Relaxed point defects in SbTaO4 (Pna21)

Each is one defect in a periodic cell, named by the atoms that it adds and removes. Nearby atoms may have rearranged, and its site needn't be the most stable one. Unless it was free, the lattice is the bulk crystal's, which may come from another functional.

N in place of one O atom (NO63Sb16Ta16, charge -1), loosely relaxed in r2SCAN:
96
Lattice="-11.0877 0 0 -5.5438 9.8622 0 0 0 -11.8978" pbc="T T T"
Sb -2.617 2.723 -11.819
Sb -10.903 4.68 -11.798
Sb -5.39 4.689 -11.771
Sb -13.681 7.632 -11.803
Sb -8.138 7.629 -11.799
Sb -16.449 9.625 -11.794
Sb -10.908 9.626 -11.778
Sb -8.05 2.674 -11.724
N -6.351 3.243 -10.759
O -11.927 3.253 -10.79
O -9.168 4.12 -10.773
O -3.577 4.15 -10.778
O -11.927 8.209 -10.765
O -6.384 8.207 -10.772
O -14.702 9.036 -10.77
O -9.152 9.037 -10.765
O -10.669 0.992 -9.566
O -7.902 1.434 -9.558
O -2.347 1.434 -9.564
O -5.111 5.942 -9.553
O -13.43 6.388 -9.571
O -7.887 6.368 -9.578
O -5.126 0.955 -9.525
O -10.668 5.94 -9.549
Ta -11.77 2.413 -8.857
Ta -6.201 2.465 -8.928
Ta -8.989 4.956 -8.851
Ta -3.441 4.975 -8.853
Ta -8.995 0.032 -8.84
Ta -3.455 0.041 -8.831
Ta -11.76 7.347 -8.84
Ta -6.228 7.347 -8.844
O -10.338 3.537 -8.368
O -13.102 3.84 -8.365
O -4.8 8.473 -8.352
O -4.767 3.54 -8.345
O -7.583 3.837 -8.309
O -10.328 8.458 -8.336
O -13.117 8.764 -8.345
O -7.576 8.752 -8.343
O -9.303 0.802 -7.072
O -3.753 0.817 -7.064
O -0.984 1.646 -7.081
O -6.572 1.667 -7.055
O -9.31 5.745 -7.076
O -3.743 5.748 -7.076
O -12.078 6.579 -7.066
O -6.531 6.567 -7.076
Sb -5.737 0.274 -5.883
Sb -8.461 2.227 -5.89
Sb -14.033 7.163 -5.862
Sb -8.494 7.152 -5.861
Sb -0.171 0.248 -5.845
Sb -2.952 2.238 -5.841
Sb -11.261 5.165 -5.847
Sb -5.723 5.164 -5.839
O -7.481 0.817 -4.815
O -1.94 0.814 -4.828
O -10.254 1.662 -4.845
O -4.709 1.672 -4.833
O -13.024 5.748 -4.835
O -7.482 5.735 -4.843
O -10.252 6.589 -4.827
O -4.71 6.6 -4.837
O -3.201 3.486 -3.65
O -11.532 3.92 -3.657
O -8.758 3.494 -3.646
O -5.971 3.926 -3.634
O -14.285 8.422 -3.626
O -8.743 8.417 -3.621
O -11.517 8.851 -3.596
O -5.965 8.863 -3.617
Ta -10.408 2.518 -2.91
Ta -4.868 2.519 -2.898
Ta -13.18 4.884 -2.912
Ta -7.648 4.876 -2.891
Ta -10.406 7.445 -2.895
Ta -4.866 7.44 -2.902
Ta -13.185 9.827 -2.899
Ta -7.635 9.824 -2.899
O -9.072 1.095 -2.428
O -3.519 1.098 -2.417
O -11.844 1.385 -2.42
O -6.293 1.391 -2.407
O -9.061 6.033 -2.408
O -3.513 6.033 -2.433
O -11.832 6.304 -2.42
O -6.301 6.324 -2.446
O -10.174 3.323 -1.178
O -4.531 3.305 -1.15
O -7.357 4.111 -1.157
O -12.896 4.12 -1.14
O -15.649 8.212 -1.122
O -10.11 8.213 -1.112
O -12.884 9.061 -1.113
O -7.34 9.051 -1.121

N in place of one O atom (NO63Sb16Ta16, charge +1), loosely relaxed in r2SCAN:
96
Lattice="-11.0877 0 0 -5.5438 9.8622 0 0 0 -11.8978" pbc="T T T"
Sb -2.65 2.661 -11.755
Sb -8.231 2.783 -11.784
Sb -13.672 7.631 -11.754
Sb -8.091 7.615 -11.782
Sb -16.44 9.632 -11.802
Sb -10.878 9.585 -11.823
Sb -5.34 4.811 -11.647
O -9.26 4.262 -10.91
O -11.939 3.256 -10.795
O -6.339 8.205 -10.764
O -9.114 9.038 -10.78
O -14.672 9.071 -10.755
O -3.603 4.119 -10.721
O -11.924 8.224 -10.745
N -6.653 3.527 -10.475
O -5.028 1.035 -9.66
O -10.651 0.985 -9.558
O -2.298 1.458 -9.559
O -5.094 5.91 -9.594
O -10.666 5.986 -9.552
O -7.924 6.511 -9.611
O -13.418 6.4 -9.541
O -7.835 1.432 -9.383
O -7.228 4.015 -9.238
Ta -9.113 5.089 -9.017
Ta -11.73 2.45 -8.855
Ta -3.373 0.012 -8.829
Ta -9.029 0.074 -8.821
Ta -6.085 2.301 -8.793
Ta -3.405 4.976 -8.788
Ta -6.188 7.336 -8.839
Ta -11.825 7.446 -8.77
O -10.165 3.479 -8.474
O -10.308 8.507 -8.386
O -4.72 3.527 -8.293
O -13.008 3.898 -8.346
O -4.757 8.423 -8.336
O -13.115 8.781 -8.277
O -7.49 8.794 -8.303
O -9.127 5.606 -7.155
O -3.744 0.835 -7.107
O -12.031 1.684 -7.086
O -3.727 5.767 -7.054
O -6.506 6.495 -7.107
O -9.329 0.772 -7.029
O -6.505 1.694 -7.007
O -12.011 6.593 -7.046
Sb -0.206 0.232 -5.875
Sb -8.47 7.057 -5.904
Sb -8.544 2.241 -5.808
Sb -2.998 2.222 -5.808
Sb -11.33 5.115 -5.792
Sb -5.678 5.132 -5.804
Sb -14.057 7.21 -5.79
Sb -5.763 0.219 -5.748
O -10.235 6.523 -4.857
O -7.516 0.82 -4.798
O -1.957 0.803 -4.831
O -10.277 1.638 -4.829
O -4.708 1.622 -4.772
O -13.052 5.734 -4.821
O -7.454 5.685 -4.847
O -4.718 6.605 -4.824
O -8.747 3.438 -3.679
O -11.546 3.914 -3.685
O -3.236 3.464 -3.586
O -5.959 3.9 -3.601
O -14.303 8.395 -3.644
O -8.772 8.419 -3.612
O -11.544 8.818 -3.648
O -5.982 8.858 -3.599
Ta -10.449 2.501 -2.926
Ta -7.641 4.846 -2.903
Ta -13.221 4.878 -2.889
Ta -10.408 7.414 -2.921
Ta -4.897 7.443 -2.877
Ta -13.217 9.806 -2.867
Ta -7.656 9.805 -2.891
Ta -4.879 2.505 -2.795
O -9.071 5.987 -2.455
O -9.098 1.081 -2.398
O -3.524 1.094 -2.355
O -6.312 1.344 -2.413
O -11.867 1.395 -2.425
O -3.534 6.023 -2.413
O -11.831 6.262 -2.414
O -6.319 6.301 -2.44
O -10.17 3.34 -1.191
O -7.364 4.063 -1.151
O -12.931 4.073 -1.127
O -15.647 8.21 -1.114
O -10.118 8.154 -1.132
O -12.885 9.017 -1.123
O -7.315 9.059 -1.115
O -4.658 3.242 -0.995
Sb -11.061 4.712 -0.009

N in place of one O atom (NO63Sb16Ta16, charge +3), loosely relaxed in r2SCAN:
96
Lattice="-11.0877 0 0 -5.5438 9.8622 0 0 0 -11.8978" pbc="T T T"
Sb -13.689 7.594 -11.871
Sb -2.621 2.694 -11.807
Sb -5.32 4.706 -11.765
Sb -8.139 7.669 -11.849
Sb -16.433 9.597 -11.793
Sb -10.913 9.605 -11.812
Sb -8.11 2.683 -11.653
Sb -10.92 4.804 -11.527
O -6.384 3.265 -10.772
O -11.906 8.136 -10.84
O -6.38 8.191 -10.8
O -14.681 9.02 -10.819
O -9.156 9.054 -10.806
O -11.99 3.346 -10.711
O -9.143 4.125 -10.746
O -3.646 4.079 -10.74
O -7.919 1.489 -9.757
O -10.67 1.01 -9.652
O -10.691 5.859 -9.674
O -5.126 0.956 -9.567
O -2.344 1.42 -9.569
O -5.122 5.904 -9.594
O -13.423 6.326 -9.592
O -7.88 6.332 -9.563
Ta -9.017 0.01 -8.938
Ta -3.426 0.01 -8.851
Ta -11.788 2.409 -8.851
Ta -6.173 2.372 -8.855
Ta -6.229 7.319 -8.875
Ta -11.785 7.369 -8.894
Ta -8.957 4.937 -8.805
Ta -3.441 4.965 -8.83
O -13.078 8.8 -8.469
O -10.35 3.533 -8.372
O -4.814 3.521 -8.352
O -10.3 8.393 -8.421
O -4.779 8.481 -8.421
O -7.549 8.74 -8.371
O -13.141 3.798 -8.305
O -7.597 3.753 -8.321
O -9.281 0.81 -7.17
O -3.734 0.755 -7.069
O -6.553 1.557 -7.115
O -0.991 1.599 -7.086
O -9.342 5.721 -7.083
O -3.784 5.75 -7.074
O -12.088 6.57 -7.128
O -6.544 6.55 -7.1
Sb -8.328 2.182 -6.058
Sb -0.144 0.241 -5.893
Sb -2.964 2.191 -5.858
Sb -11.315 5.184 -5.899
Sb -8.508 7.124 -5.883
Sb -14.043 7.171 -5.862
Sb -5.699 0.128 -5.789
Sb -5.721 5.2 -5.84
O -10.218 1.695 -4.951
O -7.458 0.782 -4.87
O -1.858 0.852 -4.751
O -4.701 1.589 -4.802
O -13.043 5.741 -4.836
O -7.482 5.75 -4.822
O -10.281 6.565 -4.837
O -4.766 6.688 -4.848
O -3.291 3.532 -3.681
O -8.746 3.595 -3.655
O -14.276 8.405 -3.666
O -8.79 8.371 -3.696
O -11.516 8.836 -3.693
O -11.614 3.776 -3.49
O -6.003 3.918 -3.518
O -5.885 9.114 -3.426
Ta -10.184 2.556 -3.19
Ta -7.738 9.671 -2.985
Ta -4.856 2.516 -2.89
Ta -13.262 4.865 -2.878
Ta -10.495 7.354 -2.908
Ta -4.805 7.517 -2.923
Ta -13.15 9.827 -2.924
Ta -7.554 5.013 -2.804
O -9.113 1.043 -2.503
O -3.336 1.198 -2.422
O -6.27 1.329 -2.412
O -9.12 6.018 -2.416
O -3.607 6.036 -2.424
O -11.939 6.321 -2.41
O -6.355 6.46 -2.436
O -11.198 2.229 -1.301
O -10.093 8.244 -1.199
O -12.888 9.017 -1.176
O -7.336 9.102 -1.156
N -10.266 3.105 -1.076
O -4.589 3.227 -1.093
O -7.409 4.14 -1.091
O -13.047 4.168 -1.11
O -15.612 8.185 -1.114

N in place of one O atom (NO63Sb16Ta16, atomic moments summing to 0.7 μB), loosely relaxed in r2SCAN:
96
Lattice="-11.0877 0 0 -5.5438 9.8622 0 0 0 -11.8978" pbc="T T T"
Sb -8.127 2.707 -11.782
Sb -2.605 2.708 -11.809
Sb -10.926 4.681 -11.826
Sb -5.338 4.744 -11.828
Sb -13.689 7.63 -11.801
Sb -8.146 7.636 -11.809
Sb -16.454 9.623 -11.799
Sb -10.919 9.616 -11.804
O -11.924 3.26 -10.787
O -9.164 4.122 -10.789
O -3.579 4.155 -10.789
O -11.926 8.202 -10.773
O -6.383 8.203 -10.778
O -14.699 9.047 -10.776
O -9.157 9.052 -10.776
N -6.372 3.31 -10.733
O -10.669 1 -9.564
O -5.128 1.007 -9.57
O -7.891 1.439 -9.565
O -2.35 1.447 -9.564
O -5.119 5.931 -9.561
O -13.431 6.388 -9.565
O -7.885 6.371 -9.577
O -10.657 5.949 -9.546
Ta -8.991 0.043 -8.85
Ta -11.763 2.421 -8.854
Ta -9 4.982 -8.853
Ta -3.44 4.978 -8.854
Ta -6.22 7.351 -8.851
Ta -3.444 0.042 -8.847
Ta -6.193 2.411 -8.804
Ta -11.765 7.359 -8.842
O -10.328 3.542 -8.369
O -13.103 3.844 -8.366
O -7.553 3.837 -8.385
O -10.34 8.487 -8.355
O -4.793 8.472 -8.363
O -7.571 8.766 -8.357
O -4.766 3.532 -8.329
O -13.114 8.773 -8.347
O -9.304 0.804 -7.07
O -3.763 0.812 -7.072
O -0.986 1.653 -7.075
O -9.282 5.736 -7.074
O -3.744 5.747 -7.076
O -12.071 6.584 -7.066
O -6.525 6.581 -7.075
O -6.56 1.632 -7.026
Sb -0.18 0.239 -5.855
Sb -8.479 2.214 -5.866
Sb -2.951 2.229 -5.856
Sb -14.031 7.161 -5.865
Sb -8.49 7.16 -5.856
Sb -5.722 0.221 -5.823
Sb -11.267 5.164 -5.844
Sb -5.72 5.173 -5.846
O -7.488 0.797 -4.812
O -1.943 0.809 -4.833
O -10.255 1.654 -4.835
O -4.712 1.657 -4.822
O -13.027 5.74 -4.832
O -7.48 5.742 -4.835
O -10.253 6.591 -4.833
O -4.706 6.597 -4.833
O -8.753 3.487 -3.631
O -3.204 3.48 -3.631
O -11.521 3.922 -3.638
O -5.969 3.923 -3.622
O -14.284 8.41 -3.616
O -8.748 8.417 -3.628
O -11.512 8.858 -3.607
O -5.969 8.859 -3.616
Ta -10.416 2.507 -2.916
Ta -4.874 2.506 -2.902
Ta -13.19 4.883 -2.912
Ta -7.647 4.881 -2.904
Ta -10.412 7.436 -2.902
Ta -4.871 7.441 -2.903
Ta -13.194 9.816 -2.894
Ta -7.643 9.82 -2.903
O -9.073 1.09 -2.415
O -3.523 1.095 -2.409
O -11.848 1.387 -2.42
O -6.301 1.388 -2.406
O -9.065 6.027 -2.411
O -3.523 6.018 -2.414
O -11.841 6.31 -2.42
O -6.3 6.32 -2.43
O -10.13 3.292 -1.147
O -4.557 3.288 -1.12
O -12.878 4.111 -1.135
O -7.34 4.125 -1.143
O -15.649 8.21 -1.122
O -10.107 8.207 -1.12
O -12.879 9.048 -1.115
O -7.342 9.05 -1.126

N in place of one O atom (NO63Sb16Ta16, charge +2, atomic moments summing to 0.7 μB), loosely relaxed in r2SCAN:
96
Lattice="-11.0877 0 0 -5.5438 9.8622 0 0 0 -11.8978" pbc="T T T"
Sb -8.101 2.725 -11.855
Sb -5.396 4.703 -11.896
Sb -2.66 2.688 -11.798
Sb -10.925 4.609 -11.785
Sb -13.657 7.65 -11.795
Sb -5.412 9.543 -11.815
Sb -10.945 9.658 -11.787
O -11.888 3.132 -10.757
O -6.368 3.323 -10.781
O -9.142 4.083 -10.779
O -3.612 4.149 -10.766
O -6.446 8.14 -10.823
O -9.192 9.054 -10.773
O -11.935 8.236 -10.729
O -14.698 9.04 -10.745
O -7.833 1.473 -9.662
O -5.137 1.04 -9.624
O -2.417 1.466 -9.554
O -7.841 6.232 -9.564
O -13.304 6.278 -9.628
O -10.582 5.94 -9.501
O -4.968 6.197 -9.453
N -10.856 0.518 -9.225
Ta -8.806 0.107 -8.867
Ta -6.174 2.492 -8.859
Ta -3.475 5.057 -8.879
Ta -6.468 7.315 -8.942
Ta -3.559 0.045 -8.844
Ta -11.977 2.452 -8.783
Ta -9.078 4.814 -8.787
Ta -11.755 7.285 -8.812
O -5.211 9.14 -8.63
O -10.316 3.373 -8.432
O -4.761 3.604 -8.368
O -7.719 8.718 -8.367
O -13.111 3.85 -8.271
O -7.549 3.794 -8.321
O -13.247 8.573 -8.299
O -10.453 8.563 -8.306
O -9.19 0.817 -7.115
O -3.768 0.848 -7.073
O -6.496 1.61 -7.131
O -9.229 5.674 -7.065
O -3.687 5.787 -7.071
O -6.398 6.72 -7.092
O -0.993 1.638 -7.034
O -12.026 6.537 -7.036
Sb -5.682 0.234 -5.869
Sb -8.448 2.219 -5.854
Sb -5.664 5.254 -5.894
Sb -0.186 0.219 -5.782
Sb -2.952 2.258 -5.822
Sb -11.282 5.083 -5.75
Sb -13.945 7.176 -5.826
Sb -8.541 7.16 -5.822
O -7.438 0.806 -4.833
O -1.933 0.813 -4.821
O -10.226 1.656 -4.843
O -4.697 1.67 -4.831
O -12.996 5.728 -4.79
O -7.436 5.795 -4.835
O -10.239 6.53 -4.79
O -4.651 6.616 -4.828
O -5.956 8.865 -3.651
O -8.745 3.528 -3.626
O -3.177 3.474 -3.635
O -11.502 3.922 -3.647
O -5.958 3.926 -3.623
O -14.261 8.419 -3.613
O -8.743 8.415 -3.65
O -11.505 8.826 -3.604
Ta -10.392 2.496 -2.91
Ta -4.866 2.517 -2.927
Ta -13.182 4.872 -2.862
Ta -7.617 4.914 -2.943
Ta -10.412 7.422 -2.89
Ta -4.844 7.454 -2.927
Ta -13.153 9.822 -2.903
Ta -7.652 9.826 -2.917
O -9.031 1.115 -2.435
O -3.501 1.105 -2.406
O -11.816 1.367 -2.416
O -6.266 1.379 -2.408
O -3.498 6.026 -2.396
O -9.004 6.072 -2.371
O -11.807 6.273 -2.376
O -6.249 6.319 -2.41
O -10.077 3.283 -1.14
O -4.54 3.303 -1.142
O -12.862 4.066 -1.105
O -7.272 4.161 -1.135
O -15.638 8.236 -1.136
O -10.093 8.233 -1.118
O -7.327 9.039 -1.14
O -12.863 9.065 -1.113
Sb -8.263 7.648 -0.011
